Relaxed structures from a DFT study of In on Si's site in free-standing monolayer MoSi2N4

They can include metastable forms and reference structures, such as a clean host or a free molecule. Learned potentials proposed many of the starting structures, and made any amorphous part.

A slab (InMo36N144Si71, net moment 1 μB), relaxed in HSE06:
252
Lattice="17.2989 0 0 -8.6494 14.9813 0 0 0 23" pbc="T T F"
N 7.206 0.833 7.944
N 10.093 0.833 7.944
N 5.763 3.329 7.946
N 8.649 3.329 7.938
N 11.536 3.329 7.946
N 4.322 5.823 7.946
N 7.207 5.826 7.935
N 10.092 5.826 7.935
N 12.976 5.823 7.946
N -2.882 8.321 7.944
N 0 8.32 7.948
N 2.882 8.321 7.944
N 5.766 8.323 7.938
N 8.649 8.324 7.935
N 11.533 8.323 7.938
N -4.326 10.822 7.944
N -1.442 10.82 7.944
N 1.442 10.82 7.945
N 4.326 10.822 7.944
N 7.209 10.823 7.946
N 10.09 10.823 7.946
N -2.886 13.318 7.948
N 0 13.317 7.945
N 2.886 13.318 7.948
N 1.442 0.832 7.962
N 4.32 0.833 7.957
N 12.978 0.833 7.957
N 15.857 0.832 7.962
N 0 3.329 7.962
N 2.879 3.327 7.963
N 14.42 3.327 7.963
N -1.44 5.822 7.957
N 1.44 5.822 7.957
N -5.769 13.32 7.957
N 5.769 13.32 7.957
N 8.649 13.321 7.963
Si 5.764 1.665 8.445
Si 8.649 1.665 8.436
Si 11.535 1.665 8.445
Si 4.322 4.16 8.449
Si 7.207 4.162 8.435
Si 10.092 4.162 8.435
Si 12.977 4.16 8.449
Si -2.882 6.656 8.445
Si 2.882 6.657 8.445
Si 5.766 6.658 8.434
Si 8.649 6.658 8.431
Si 11.533 6.658 8.435
Si -4.325 9.155 8.436
Si -1.442 9.154 8.441
Si 1.441 9.154 8.441
Si 4.325 9.155 8.436
Si 7.208 9.156 8.434
Si 10.09 9.156 8.434
Si -5.768 11.654 8.445
Si -2.884 11.653 8.441
Si 0 11.652 8.441
Si 2.884 11.653 8.442
Si 5.767 11.654 8.445
Si 8.649 11.655 8.449
Si -1.443 14.15 8.442
Si 1.442 14.15 8.442
Si 0 1.665 8.456
Si 2.88 1.664 8.464
Si 14.418 1.664 8.464
Si -1.44 4.16 8.464
Si 1.44 4.16 8.464
Si 0 6.656 8.452
Si -7.209 14.152 8.464
Si -4.327 14.15 8.452
Si 4.327 14.15 8.452
Si 7.208 14.152 8.464
N 0 1.665 10.188
N 2.881 1.662 10.2
N 5.764 1.664 10.179
N 8.649 1.664 10.17
N 11.535 1.664 10.179
N 14.418 1.662 10.2
N -1.438 4.161 10.2
N 1.438 4.161 10.2
N 4.32 4.159 10.184
N 7.207 4.163 10.168
N 10.092 4.163 10.169
N 12.978 4.159 10.184
N -2.882 6.657 10.179
N 0 6.658 10.187
N 2.882 6.657 10.179
N 5.767 6.657 10.168
N 8.649 6.658 10.165
N 11.532 6.657 10.168
N -4.324 9.156 10.169
N -1.441 9.156 10.176
N 1.441 9.156 10.176
N 4.324 9.156 10.169
N 7.209 9.156 10.168
N 10.089 9.156 10.168
N -5.767 11.654 10.179
N -2.883 11.653 10.176
N 0 11.652 10.175
N 2.882 11.653 10.176
N 5.767 11.654 10.179
N 8.649 11.657 10.183
N -4.326 14.15 10.187
N -1.442 14.148 10.176
N 1.442 14.148 10.176
N 4.325 14.15 10.187
N -7.207 14.153 10.2
N 7.206 14.153 10.2
Mo 0 0.01 11.432
Mo 5.769 -0.001 11.409
Mo 8.649 0 11.403
Mo 11.529 -0.001 11.409
Mo -1.433 2.492 11.432
Mo 1.433 2.492 11.432
Mo 4.326 2.495 11.417
Mo 7.21 2.499 11.397
Mo 10.089 2.499 11.398
Mo 12.973 2.495 11.417
Mo -2.882 4.996 11.417
Mo 0 4.998 11.428
Mo 2.882 4.996 11.417
Mo 5.766 4.994 11.401
Mo 8.649 4.995 11.396
Mo 11.533 4.993 11.402
Mo -1.443 7.494 11.409
Mo 1.443 7.494 11.409
Mo 4.328 7.492 11.397
Mo 7.209 7.49 11.396
Mo 10.09 7.49 11.396
Mo 12.971 7.492 11.397
Mo -2.883 9.988 11.403
Mo 0 9.989 11.406
Mo 2.883 9.988 11.403
Mo 5.767 9.985 11.397
Mo 8.649 9.988 11.401
Mo 11.532 9.984 11.397
Mo -7.206 12.485 11.417
Mo -4.323 12.482 11.409
Mo -1.441 12.484 11.406
Mo 1.441 12.484 11.406
Mo 4.322 12.482 11.409
Mo 7.206 12.485 11.417
Mo -5.762 14.979 11.428
Mo 5.762 14.979 11.428
N 0 1.665 12.602
N 5.782 1.669 12.629
N 8.649 1.669 12.626
N 11.517 1.669 12.63
N 4.329 4.164 12.638
N 7.211 4.164 12.626
N 10.088 4.164 12.626
N 12.97 4.164 12.638
N -2.895 6.67 12.629
N 0 6.67 12.644
N 2.894 6.67 12.629
N 5.77 6.66 12.626
N 8.649 6.658 12.625
N 11.529 6.66 12.626
N -4.328 9.153 12.626
N -1.443 9.159 12.635
N 1.443 9.159 12.635
N 4.328 9.153 12.626
N 7.209 9.151 12.626
N 10.09 9.151 12.626
N -5.762 11.637 12.629
N -2.881 11.649 12.635
N 2.881 11.649 12.635
N 5.762 11.637 12.629
N 8.649 11.647 12.638
N 0 11.652 12.635
N -4.315 14.143 12.644
N -1.438 14.149 12.635
N 1.438 14.149 12.635
N 4.314 14.143 12.644
N 2.889 1.659 12.663
N 14.409 1.659 12.664
N -1.44 4.17 12.663
N 1.439 4.17 12.663
N -7.2 14.147 12.663
N 7.199 14.147 12.663
Si 2.944 1.638 14.413
Si 14.355 1.638 14.414
Si 5.8 1.667 14.365
Si 8.649 1.668 14.362
Si 11.499 1.667 14.365
Si -1.449 4.227 14.413
Si 1.449 4.227 14.413
Si 4.324 4.161 14.377
Si 7.21 4.166 14.362
Si 10.089 4.166 14.362
Si 12.974 4.161 14.377
Si -2.902 6.687 14.365
Si 0 6.681 14.386
Si 2.902 6.687 14.365
Si 5.771 6.658 14.362
Si 8.649 6.658 14.36
Si 11.528 6.658 14.362
Si -4.328 9.154 14.361
Si -1.443 9.162 14.372
Si 1.443 9.162 14.372
Si 4.327 9.154 14.362
Si 7.21 9.151 14.362
Si 10.088 9.151 14.362
Si -5.751 11.622 14.365
Si -2.878 11.647 14.372
Si 2.878 11.648 14.372
Si 5.751 11.622 14.365
Si 0 11.652 14.372
Si 8.649 11.653 14.376
Si -7.155 14.11 14.413
Si -4.305 14.138 14.386
Si -1.435 14.147 14.372
Si 1.435 14.147 14.372
Si 4.305 14.138 14.386
Si 7.154 14.11 14.413
In -0.001 1.664 14.789
N 4.405 0.822 14.868
N 7.228 0.83 14.863
N 10.071 0.83 14.863
N 12.894 0.822 14.868
N 2.889 3.332 14.877
N 5.776 3.333 14.86
N 8.649 3.333 14.856
N 11.523 3.333 14.86
N 14.41 3.332 14.878
N 4.333 5.833 14.86
N 7.211 5.828 14.858
N 10.087 5.828 14.858
N 12.966 5.833 14.86
N -1.473 5.9 14.868
N 1.473 5.9 14.867
N -2.892 8.342 14.863
N 0 8.345 14.87
N 2.892 8.342 14.863
N 5.769 8.321 14.856
N 8.649 8.319 14.857
N 11.53 8.321 14.856
N -4.313 10.803 14.863
N -1.439 10.822 14.868
N 1.438 10.822 14.868
N 4.313 10.803 14.863
N 7.206 10.809 14.859
N 10.093 10.809 14.859
N -5.717 13.252 14.867
N -2.864 13.306 14.87
N 0 13.313 14.868
N 2.864 13.306 14.871
N 5.717 13.253 14.868
N 8.649 13.311 14.877
N 1.726 0.668 15.064
N 15.572 0.668 15.065
N 0 3.657 15.064

A slab (InMo36N144Si71, charge -1), relaxed in r2SCAN+rVV10:
252
Lattice="17.3378 0 0 -8.6689 15.015 0 0 0 23" pbc="T T F"
N 1.445 0.834 7.936
N 4.331 0.835 7.932
N 7.222 0.834 7.922
N 10.115 0.834 7.922
N 13.006 0.835 7.932
N 15.892 0.834 7.936
N 0 3.338 7.936
N 2.886 3.335 7.938
N 5.776 3.336 7.923
N 8.669 3.337 7.917
N 11.561 3.336 7.923
N 14.451 3.335 7.938
N -1.444 5.836 7.932
N 1.443 5.836 7.932
N 4.332 5.837 7.923
N 7.223 5.839 7.914
N 10.114 5.839 7.914
N 13.005 5.837 7.923
N -2.889 8.34 7.922
N 0 8.339 7.926
N 2.888 8.34 7.922
N 5.779 8.342 7.916
N 8.668 8.343 7.914
N 11.558 8.342 7.916
N -4.336 10.846 7.922
N -1.445 10.844 7.923
N 1.445 10.844 7.923
N 4.335 10.846 7.922
N 7.225 10.847 7.923
N 10.112 10.847 7.923
N -5.782 13.35 7.932
N -2.892 13.348 7.926
N 0 13.347 7.923
N 2.892 13.348 7.927
N 5.781 13.35 7.932
N 8.669 13.351 7.938
Si 0 1.669 8.438
Si 2.887 1.668 8.446
Si 5.776 1.668 8.429
Si 8.669 1.668 8.421
Si 11.561 1.668 8.429
Si 14.45 1.668 8.446
Si -1.443 4.169 8.446
Si 1.443 4.169 8.446
Si 4.331 4.169 8.432
Si 7.223 4.171 8.419
Si 10.115 4.171 8.419
Si 13.006 4.169 8.433
Si -2.888 6.671 8.429
Si 0 6.671 8.436
Si 2.888 6.671 8.428
Si 5.778 6.673 8.419
Si 8.669 6.673 8.415
Si 11.559 6.673 8.419
Si -4.335 9.176 8.42
Si -1.445 9.175 8.426
Si 1.444 9.175 8.426
Si 4.334 9.176 8.42
Si 7.224 9.177 8.419
Si 10.113 9.177 8.419
Si -5.781 11.681 8.428
Si -2.891 11.679 8.426
Si 0 11.679 8.426
Si 2.89 11.679 8.426
Si 5.78 11.681 8.429
Si 8.669 11.682 8.432
Si -7.225 14.184 8.446
Si -4.337 14.182 8.436
Si -1.446 14.182 8.426
Si 1.446 14.181 8.426
Si 4.337 14.182 8.436
Si 7.224 14.184 8.446
N 7.223 4.172 10.15
N 10.115 4.172 10.15
N 5.779 6.672 10.149
N 8.669 6.673 10.146
N 11.558 6.672 10.149
N 7.225 9.176 10.149
N 10.112 9.176 10.149
N 0 1.669 10.163
N 2.887 1.666 10.176
N 5.776 1.669 10.159
N 8.669 1.668 10.151
N 11.561 1.669 10.159
N 14.45 1.666 10.177
N -1.442 4.17 10.177
N 1.441 4.17 10.177
N 4.33 4.169 10.163
N 13.007 4.169 10.163
N -2.889 6.671 10.159
N 0 6.671 10.167
N 2.888 6.671 10.159
N -4.334 9.176 10.151
N -1.445 9.176 10.157
N 1.444 9.176 10.157
N 4.333 9.176 10.151
N -5.781 11.681 10.159
N -2.89 11.679 10.157
N 0 11.679 10.157
N 2.889 11.679 10.158
N 5.78 11.681 10.159
N 8.669 11.683 10.163
N -7.223 14.184 10.176
N -4.337 14.182 10.167
N -1.446 14.181 10.157
N 1.445 14.181 10.158
N 4.336 14.182 10.167
N 7.223 14.184 10.177
Mo 0 0.009 11.422
Mo 2.89 0 11.424
Mo 5.78 0.001 11.405
Mo 8.669 0.001 11.4
Mo 11.557 0.001 11.406
Mo 14.448 0 11.424
Mo -1.438 2.498 11.423
Mo 1.437 2.498 11.423
Mo 4.333 2.502 11.413
Mo 7.225 2.505 11.394
Mo 10.112 2.505 11.394
Mo 13.004 2.502 11.413
Mo -2.889 5.005 11.413
Mo 0 5.006 11.424
Mo 2.888 5.005 11.413
Mo 5.779 5.005 11.398
Mo 8.669 5.006 11.392
Mo 11.558 5.005 11.398
Mo -1.446 7.509 11.405
Mo 1.445 7.509 11.405
Mo 4.337 7.508 11.394
Mo 7.225 7.507 11.392
Mo 10.112 7.507 11.392
Mo 13 7.508 11.394
Mo -2.89 10.01 11.399
Mo 0 10.01 11.403
Mo 2.89 10.01 11.4
Mo 5.78 10.008 11.394
Mo 8.669 10.01 11.398
Mo 11.557 10.008 11.394
Mo -7.225 12.514 11.413
Mo -4.335 12.511 11.405
Mo -1.445 12.513 11.403
Mo 1.444 12.513 11.403
Mo 4.334 12.512 11.405
Mo 7.224 12.514 11.413
N 0 1.669 12.609
N 5.793 1.673 12.642
N 8.669 1.673 12.638
N 11.544 1.673 12.643
N 7.227 4.174 12.638
N 10.11 4.174 12.638
N -2.901 6.684 12.642
N 2.901 6.684 12.642
N 5.783 6.675 12.638
N 8.669 6.674 12.637
N 11.554 6.675 12.638
N -4.339 9.174 12.638
N -1.447 9.179 12.647
N 1.446 9.179 12.647
N 4.338 9.174 12.638
N 7.225 9.172 12.638
N 10.112 9.172 12.638
N -5.777 11.664 12.642
N -2.889 11.676 12.647
N 0 11.679 12.647
N 2.888 11.676 12.647
N 5.776 11.664 12.642
N -1.442 14.181 12.647
N 1.441 14.181 12.647
N 2.892 1.664 12.678
N 14.445 1.664 12.679
N -1.443 4.176 12.679
N 1.442 4.175 12.678
N 4.339 4.174 12.651
N 12.998 4.174 12.651
N 0 6.683 12.656
N 8.669 11.673 12.65
N -7.219 14.181 12.678
N -4.327 14.176 12.656
N 4.326 14.176 12.657
N 7.219 14.181 12.678
Si 2.948 1.641 14.424
Si 14.389 1.641 14.425
Si 5.812 1.67 14.374
Si 8.669 1.671 14.371
Si 11.525 1.67 14.374
Si -1.451 4.236 14.424
Si 1.45 4.235 14.424
Si 4.333 4.17 14.386
Si 7.226 4.175 14.371
Si 10.112 4.175 14.371
Si 13.004 4.17 14.386
Si -2.908 6.702 14.374
Si 0 6.696 14.394
Si 2.907 6.701 14.374
Si 5.783 6.673 14.371
Si 8.669 6.673 14.369
Si 11.554 6.673 14.371
Si -4.337 9.175 14.371
Si -1.447 9.183 14.381
Si 1.446 9.183 14.381
Si 4.336 9.175 14.371
Si 7.226 9.172 14.371
Si 10.111 9.172 14.371
Si -5.764 11.649 14.374
Si 5.764 11.649 14.374
Si -2.885 11.674 14.381
Si 0 11.679 14.381
Si 2.884 11.674 14.381
Si 8.669 11.68 14.385
Si -7.171 14.144 14.424
Si 7.171 14.144 14.424
Si -4.316 14.17 14.394
Si -1.439 14.179 14.381
Si 1.438 14.179 14.381
Si 4.315 14.17 14.395
In -0.001 1.669 14.752
N 4.415 0.824 14.883
N 7.245 0.832 14.878
N 10.093 0.832 14.878
N 12.922 0.824 14.884
N 2.896 3.341 14.895
N 5.79 3.341 14.875
N 8.669 3.34 14.871
N 11.548 3.341 14.875
N 14.441 3.34 14.895
N 4.343 5.847 14.875
N 7.227 5.841 14.872
N 10.11 5.841 14.872
N 12.994 5.847 14.875
N -1.476 5.915 14.883
N 1.476 5.915 14.883
N 5.782 8.34 14.871
N 8.669 8.338 14.872
N 11.555 8.34 14.871
N -2.899 8.361 14.878
N 0 8.365 14.885
N 2.898 8.361 14.878
N -4.323 10.827 14.878
N -1.442 10.846 14.882
N 1.441 10.846 14.882
N 4.322 10.827 14.878
N 7.222 10.833 14.874
N 10.115 10.833 14.874
N -5.73 13.282 14.883
N -2.87 13.335 14.885
N 0 13.343 14.883
N 2.869 13.336 14.886
N 5.729 13.282 14.884
N 8.669 13.34 14.895
N 1.731 0.669 15.086
N 15.606 0.669 15.086
N 0 3.668 15.086

A slab (InMo36N144Si71, charge -1), relaxed in HSE06:
252
Lattice="17.2989 0 0 -8.6494 14.9813 0 0 0 23" pbc="T T F"
N 1.442 0.832 7.949
N 4.321 0.833 7.944
N 7.206 0.833 7.934
N 10.093 0.833 7.934
N 12.978 0.833 7.944
N 15.857 0.832 7.949
N 0 3.33 7.949
N 5.763 3.329 7.935
N 8.649 3.329 7.928
N 11.536 3.329 7.935
N -1.44 5.823 7.944
N 1.44 5.823 7.944
N 4.323 5.824 7.935
N 7.207 5.826 7.925
N 10.092 5.826 7.925
N 12.976 5.824 7.935
N -2.882 8.321 7.933
N 0 8.32 7.938
N 2.882 8.321 7.933
N 5.766 8.323 7.928
N 8.649 8.324 7.925
N 11.533 8.323 7.928
N -4.326 10.822 7.933
N -1.442 10.82 7.935
N 1.442 10.82 7.935
N 4.326 10.822 7.933
N 7.209 10.823 7.935
N 10.09 10.823 7.935
N -5.769 13.32 7.944
N -2.886 13.318 7.938
N 0 13.317 7.935
N 2.886 13.318 7.938
N 5.769 13.32 7.944
N 2.88 3.327 7.95
N 14.419 3.327 7.95
N 8.649 13.321 7.95
Si 5.763 1.664 8.442
Si 8.649 1.664 8.434
Si 11.535 1.664 8.442
Si 4.322 4.16 8.446
Si 7.207 4.161 8.432
Si 10.092 4.161 8.432
Si 12.977 4.16 8.446
Si -2.882 6.656 8.442
Si 0 6.655 8.449
Si 2.881 6.656 8.442
Si 5.765 6.658 8.432
Si 8.649 6.658 8.428
Si 11.533 6.657 8.432
Si -4.325 9.155 8.434
Si -1.442 9.154 8.439
Si 1.441 9.154 8.439
Si 4.324 9.155 8.434
Si 7.208 9.157 8.432
Si 10.091 9.157 8.432
Si -5.768 11.655 8.442
Si -2.884 11.653 8.439
Si 0 11.652 8.439
Si 2.884 11.653 8.439
Si 5.767 11.655 8.442
Si 8.649 11.656 8.446
Si -1.443 14.15 8.439
Si 1.443 14.15 8.439
Si -4.328 14.151 8.449
Si 4.327 14.151 8.449
Si 0 1.665 8.453
Si 2.88 1.664 8.46
Si 14.418 1.664 8.46
Si -1.44 4.159 8.46
Si 1.439 4.159 8.46
Si -7.209 14.152 8.46
Si 7.209 14.152 8.46
N 0 1.665 10.179
N 2.88 1.662 10.191
N 5.763 1.665 10.172
N 8.649 1.664 10.164
N 11.536 1.665 10.172
N 14.418 1.662 10.191
N -1.438 4.16 10.191
N 1.438 4.16 10.191
N 4.321 4.159 10.177
N 7.207 4.163 10.162
N 10.092 4.163 10.162
N 12.978 4.159 10.177
N -2.882 6.656 10.172
N 0 6.656 10.18
N 2.882 6.656 10.172
N 5.767 6.657 10.162
N 8.649 6.658 10.159
N 11.532 6.657 10.162
N -4.324 9.156 10.164
N -1.441 9.155 10.17
N 1.441 9.155 10.17
N 4.324 9.156 10.164
N 7.209 9.156 10.162
N 10.089 9.156 10.162
N -5.768 11.655 10.172
N -2.883 11.653 10.17
N 0 11.652 10.17
N 2.883 11.653 10.17
N 5.768 11.655 10.172
N 8.649 11.657 10.177
N -1.442 14.149 10.171
N 1.442 14.149 10.171
N -7.207 14.153 10.191
N -4.327 14.151 10.18
N 4.327 14.151 10.18
N 7.207 14.153 10.191
Mo 0 0.009 11.424
Mo 2.883 0 11.425
Mo 5.767 0.001 11.405
Mo 8.649 0.001 11.399
Mo 11.531 0.001 11.405
Mo 14.415 0 11.425
Mo -1.434 2.492 11.424
Mo 1.433 2.492 11.424
Mo 4.324 2.497 11.413
Mo 7.209 2.499 11.394
Mo 10.09 2.499 11.394
Mo 12.975 2.497 11.413
Mo -2.883 4.993 11.413
Mo 0 4.994 11.425
Mo 2.882 4.993 11.413
Mo 5.766 4.994 11.398
Mo 8.649 4.995 11.392
Mo 11.533 4.994 11.398
Mo -1.443 7.492 11.405
Mo 1.442 7.492 11.405
Mo 4.327 7.491 11.394
Mo 7.209 7.49 11.392
Mo 10.09 7.49 11.392
Mo 12.972 7.491 11.394
Mo -2.884 9.987 11.399
Mo 0 9.988 11.402
Mo 2.884 9.987 11.399
Mo 5.767 9.985 11.394
Mo 8.649 9.988 11.398
Mo 11.531 9.985 11.394
Mo -7.208 12.485 11.413
Mo -4.325 12.483 11.405
Mo -1.442 12.484 11.402
Mo 1.441 12.484 11.402
Mo 4.324 12.483 11.405
Mo 7.208 12.485 11.413
N 0 1.665 12.603
N 5.78 1.669 12.629
N 8.649 1.669 12.625
N 11.518 1.669 12.629
N 4.329 4.164 12.638
N 7.211 4.164 12.625
N 10.088 4.164 12.625
N 12.969 4.164 12.638
N -2.894 6.668 12.629
N 0 6.668 12.643
N 2.894 6.668 12.629
N 5.77 6.66 12.625
N 8.649 6.658 12.623
N 11.529 6.66 12.625
N -4.329 9.153 12.624
N -1.444 9.158 12.634
N 1.443 9.158 12.634
N 4.328 9.153 12.625
N 7.209 9.151 12.625
N 10.09 9.151 12.625
N -5.763 11.638 12.629
N -2.882 11.649 12.634
N 2.882 11.649 12.634
N 5.763 11.638 12.629
N 8.649 11.647 12.637
N 0 11.652 12.634
N -4.317 14.144 12.643
N -1.439 14.149 12.634
N 1.438 14.149 12.634
N 4.317 14.144 12.643
N 2.886 1.661 12.666
N 14.413 1.66 12.666
N -1.44 4.166 12.666
N 1.439 4.166 12.666
N -7.203 14.148 12.666
N 7.203 14.149 12.666
Si 2.942 1.637 14.412
Si 14.357 1.637 14.412
Si 5.799 1.666 14.361
Si 8.649 1.667 14.357
Si 11.499 1.666 14.361
Si -1.447 4.226 14.411
Si 1.447 4.226 14.412
Si 4.323 4.161 14.373
Si 7.21 4.165 14.358
Si 10.089 4.165 14.358
Si 12.976 4.16 14.373
Si -2.901 6.686 14.361
Si 0 6.68 14.382
Si 2.901 6.686 14.361
Si 5.77 6.658 14.358
Si 8.649 6.658 14.356
Si 11.528 6.658 14.358
Si -4.327 9.154 14.357
Si -1.443 9.162 14.368
Si 1.443 9.162 14.368
Si 4.327 9.154 14.357
Si 7.21 9.152 14.358
Si 10.089 9.152 14.358
Si -5.751 11.623 14.361
Si -2.878 11.648 14.368
Si 2.878 11.648 14.368
Si 5.751 11.623 14.361
Si 0 11.652 14.368
Si 8.649 11.654 14.373
Si -7.155 14.112 14.412
Si -4.306 14.138 14.382
Si -1.435 14.147 14.368
Si 1.435 14.147 14.368
Si 4.306 14.138 14.382
Si 7.154 14.112 14.412
In 0 1.664 14.752
N 4.405 0.822 14.873
N 7.228 0.83 14.866
N 10.07 0.83 14.866
N 12.893 0.822 14.873
N 2.889 3.333 14.883
N 5.777 3.333 14.863
N 8.649 3.333 14.859
N 11.522 3.333 14.863
N 14.409 3.332 14.883
N 4.333 5.833 14.863
N 7.211 5.828 14.86
N 10.087 5.828 14.86
N 12.965 5.833 14.863
N -1.473 5.901 14.873
N 1.473 5.901 14.873
N -2.892 8.342 14.866
N 0 8.346 14.873
N 2.892 8.342 14.866
N 5.769 8.321 14.859
N 8.649 8.319 14.86
N 11.53 8.321 14.859
N -4.313 10.803 14.866
N -1.438 10.822 14.87
N 1.438 10.822 14.87
N 4.312 10.803 14.866
N 7.206 10.809 14.863
N 10.093 10.809 14.863
N -5.717 13.252 14.873
N -2.864 13.305 14.873
N 0 13.313 14.87
N 2.863 13.306 14.873
N 5.716 13.252 14.873
N 8.649 13.31 14.883
N 1.726 0.668 15.074
N 15.572 0.668 15.075
N 0 3.658 15.074
